Relaxed surfaces of Ba5Mg4Ag4 (I4/m)

Miller indices refer to the conventional cell with roughly a = 13.4 Å, c = 4.8 Å. A slab's termination, or an adsorbate's site, needn't be the most stable one. Unless it was free, the lattice is the bulk crystal's, which may come from another functional.

A (110) slab (16 Ag, 20 Ba and 16 Mg atoms), relaxed in r2SCAN:
52
Lattice="4.893 0 0 0 18.6319 0 0 0 34.4319" pbc="T T F"
Ba 0 17.439 7.684
Ba 2.447 2.875 8.636
Ba 0 12.57 8.624
Ag 2.447 5.809 10.258
Ag 0 15.41 10.295
Ba 0 8.443 10.58
Ag 2.447 11.402 10.801
Ag 0 1.912 10.856
Mg 0 4.744 11.013
Mg 2.447 14.219 10.986
Ba 2.447 17.872 11.071
Mg 0 12.415 12.164
Mg 2.447 3.088 12.256
Mg 2.447 6.216 12.898
Mg 0 15.477 13.01
Ba 2.447 9.982 13.872
Ag 0 7.242 14.04
Ba 0 0.697 14.104
Mg 0 4.407 14.135
Mg 2.447 13.694 14.092
Ag 2.447 16.538 14.255
Ag 0 12.405 15.024
Ag 2.447 3.081 15.111
Ba 2.447 6.155 16.539
Ba 0 15.485 16.6
Ba 0 9.325 17.086
Ba 2.447 18.622 17.346
Ba 2.447 12.462 17.832
Ba 0 3.161 17.893
Ag 0 6.235 19.321
Ag 2.447 15.543 19.408
Ag 0 11.41 20.176
Mg 2.447 4.909 20.297
Ba 2.447 8.619 20.327
Mg 0 14.253 20.34
Ag 2.447 2.074 20.391
Ba 0 17.966 20.559
Mg 2.447 12.47 21.422
Mg 0 3.1 21.534
Mg 0 6.228 22.176
Mg 2.447 15.533 22.268
Mg 2.447 4.571 23.419
Ba 0 10.076 23.361
Mg 0 13.729 23.446
Ag 2.447 7.404 23.576
Ag 0 16.546 23.631
Ba 2.447 0.873 23.852
Ag 2.447 12.537 24.137
Ag 0 3.507 24.173
Ba 0 6.441 25.796
Ba 2.447 15.377 25.808
Ba 2.447 10.509 26.748

A (110) slab (8 Ag, 10 Ba and 8 Mg atoms), relaxed in r2SCAN with the first 14 atoms held:
26
Lattice="4.893 0 0 2.4465 9.3159 0 0 0 33.7388" pbc="T T F"
Mg 2.447 3.128 12.27
Mg 2.447 6.188 12.846
Ba 4.893 0.693 14.057
Mg 4.893 4.37 14.088
Ag 4.893 7.21 14.159
Ag 2.447 3.057 15.11
Ba 2.447 6.157 16.523
Ba 2.447 0 17.216
Ba 4.893 3.159 17.909
Ag 4.893 6.259 19.322
Ag 2.447 2.106 20.273
Mg 2.447 4.946 20.344
Ba 2.447 8.623 20.375
Mg 4.893 3.128 21.586
Ba 2.446 8.214 7.62
Ba 2.449 3.023 8.652
Ag 2.449 6.058 10.141
Ag 4.895 2.029 10.876
Mg 4.895 4.885 10.937
Ba 4.892 8.581 10.988
Mg 4.894 6.263 22.173
Mg 2.446 4.471 23.434
Ag 2.446 7.266 23.515
Ba 2.448 0.802 23.708
Ag 4.892 3.329 24.229
Ba 4.894 6.219 25.745

A (100) slab (8 Ag, 10 Ba and 8 Mg atoms), relaxed in r2SCAN:
26
Lattice="4.893 0 0 0 13.1747 0 0 0 30.1142" pbc="T T F"
Ba 0 8.583 8.18
Ag 2.447 6.346 9.019
Ba 2.447 3.163 9.925
Mg 0 5.96 10.534
Mg 2.447 8.047 11.053
Ba 0 12.649 11.095
Ag 0 9.285 11.404
Ag 0 3.852 12.384
Mg 2.447 5.391 12.817
Mg 0 7.338 13.32
Ba 2.447 10.446 13.601
Ba 2.447 1.749 14.122
Ag 2.447 7.216 14.995
Ag 0 12.546 15.119
Ba 0 4.838 15.993
Ba 0 9.316 16.513
Mg 2.447 12.424 16.794
Mg 0 1.196 17.297
Ag 2.447 2.736 17.73
Ag 2.447 10.477 18.71
Ba 2.447 7.113 19.019
Mg 0 11.715 19.061
Mg 2.447 0.627 19.58
Ba 0 3.424 20.19
Ag 0 0.241 21.095
Ba 2.447 11.179 21.934

A (210) slab (16 Ag, 20 Ba and 16 Mg atoms), relaxed in r2SCAN with the first 28 atoms held:
52
Lattice="4.893 0 0 0 29.4595 0 0 0 31.213" pbc="T T F"
Mg 0 23.357 12.591
Mg 2.447 3.156 12.73
Ag 0 20.64 13.422
Ba 0 12.054 13.792
Mg 2.447 25.11 13.923
Ba 2.447 29.118 13.863
Ag 0 2.234 14.115
Ba 2.447 8.838 14.134
Ag 0 15.442 14.152
Mg 2.447 22.025 14.344
Ba 2.447 18.017 14.404
Ba 0 5.622 14.475
Ag 0 26.495 14.845
Mg 2.447 14.52 15.537
Mg 0 23.778 15.676
Ag 2.447 11.802 16.368
Ba 2.447 3.216 16.738
Ba 0 20.28 16.809
Mg 0 16.272 16.869
Ba 0 0 17.079
Ag 2.447 6.604 17.098
Ag 2.447 22.856 17.061
Ba 0 9.179 17.35
Mg 0 13.187 17.29
Ba 2.447 26.243 17.421
Ag 2.447 17.657 17.791
Mg 0 5.682 18.483
Mg 2.447 14.94 18.622
Ba 0 0.037 7.936
Ba 2.447 25.421 8.343
Ba 2.447 5.758 8.661
Ag 0 3.321 8.786
Mg 2.447 2.37 9.694
Ag 2.447 29.113 10.315
Ba 2.447 20.874 10.963
Mg 0 4.545 11.16
Ba 0 16.797 11.179
Mg 0 1.349 11.371
Ag 2.447 24.169 11.406
Ba 0 26.804 11.403
Ag 2.447 5.808 12.038
Ag 0 3.017 19.144
Mg 2.447 7.44 19.807
Ag 0 14.133 19.77
Mg 2.447 4.247 20.056
Ba 2.447 11.569 20.13
Ba 0 17.398 20.218
Ag 0 8.798 20.795
Mg 0 6.116 21.554
Ba 0 2.685 22.443
Ag 2.447 5.114 22.564
Ba 2.447 8.374 23.25

A (130) slab (12 Ag, 15 Ba and 12 Mg atoms), relaxed in r2SCAN:
39
Lattice="4.893 0 0 2.4465 20.831 0 0 0 28.3994" pbc="T T F"
Ba 4.894 6.78 8.146
Ba 4.896 2.347 8.364
Mg 4.895 20.136 9.232
Mg 2.448 18.037 9.401
Ag 2.448 4.734 9.543
Ba 4.89 11.714 9.496
Ag 4.894 16.686 9.517
Ag 2.448 20.568 10.603
Ag 4.893 8.569 10.88
Mg 2.447 7.153 10.958
Mg 4.894 5.106 11.282
Ba 2.446 14.85 11.635
Ba 2.448 2.197 11.789
Ba 4.894 18.285 12.261
Ba 2.445 10.373 12.569
Ag 4.892 12.926 13.296
Mg 4.893 7.443 13.392
Mg 2.447 5.468 13.624
Ag 4.893 3.9 13.863
Ba 0 0 14.2
Ag 2.446 16.931 14.536
Mg 4.893 15.363 14.776
Mg 2.447 13.388 15.007
Ag 2.447 7.906 15.103
Ba 4.894 10.458 15.831
Ba 2.446 2.546 16.139
Ba 4.892 18.634 16.611
Ba 4.893 5.981 16.765
Mg 2.446 15.725 17.118
Mg 4.893 13.678 17.442
Ag 2.447 12.262 17.52
Ag 4.891 0.263 17.797
Ag 2.445 4.145 18.883
Ba 2.449 9.117 18.903
Ag 4.892 16.097 18.856
Mg 4.892 2.794 18.999
Mg 2.445 0.695 19.168
Ba 2.444 18.485 20.036
Ba 2.446 14.051 20.254
